Relaxed structures from a DFT study of the gas-phase oxygen transfer Ru(chd)(CO)2 + N2O → RuO(chd)(CO)2 + N2; chd: 1,3-cyclohexadiene

They can include metastable forms and fragments. Learned potentials proposed many of the starting structures.

A free molecule (8 C, 8 H, 3 O and 1 Ru atoms, singlet), relaxed in ωB97X-D3(BJ):
20
pbc="F F F"
Ru -0.036 -1.378 0.948
C 0.477 -0.378 -1.002
H 1.09 -0.992 -1.665
C -0.777 0.182 -1.547
H -1.176 -0.255 -2.466
C -1.43 1.176 -0.92
H -2.375 1.541 -1.337
C -0.951 1.769 0.372
H -1.478 1.264 1.205
H -1.224 2.834 0.431
C 0.558 1.598 0.573
H 1.102 2.349 -0.031
H 0.823 1.773 1.625
C 1.08 0.25 0.114
H 2.153 0.095 0.264
C 1.537 -2.289 1.243
O 2.529 -2.804 1.505
C -0.411 -2.676 -0.426
O -0.745 -3.449 -1.202
O -0.745 -0.609 2.318

A free molecule (8 C, 8 H, 3 O and 1 Ru atoms, triplet), relaxed in ωB97X-D3(BJ):
20
pbc="F F F"
Ru 0.983 0.474 -0.819
C 1.15 -1.077 0.692
H 2.13 -1.531 0.855
C 0.28 -1.534 -0.345
H 0.569 -2.364 -0.995
C -0.889 -0.744 -0.562
H -1.487 -0.998 -1.444
C -1.675 -0.231 0.637
H -2.376 0.551 0.306
H -2.3 -1.051 1.033
C -0.732 0.308 1.729
H -0.906 -0.212 2.687
H -0.924 1.375 1.921
C 0.725 0.132 1.33
H 1.458 0.618 1.982
C 1.169 0.132 -2.753
O 1.213 -0.087 -3.869
C -0.141 2.054 -0.872
O -0.864 2.934 -0.841
O 2.616 1.252 -0.673

The reactants' complex (8 C, 8 H, 2 N, 3 O and 1 Ru atoms, singlet), relaxed in ωB97X-D3(BJ):
22
pbc="F F F"
Ru -0.228 -0.944 -0.004
C -1.226 0.944 -0.451
H -2.318 1.012 -0.462
C -0.514 0.496 -1.587
H -1.013 0.265 -2.531
C 0.896 0.255 -1.32
H 1.453 -0.231 -2.129
C 1.687 1.325 -0.576
H 1.913 2.162 -1.26
H 2.658 0.901 -0.275
C 0.902 1.812 0.656
H 0.74 2.904 0.611
H 1.471 1.623 1.579
C -0.443 1.098 0.746
H -1.009 1.291 1.665
C 1.188 -1.391 1.181
O 2.122 -1.548 1.826
C -0.086 -2.478 -1.134
O 0.049 -3.363 -1.85
N -1.873 -1.698 1.133
N -2.73 -2.037 1.759
O -3.638 -2.398 2.423
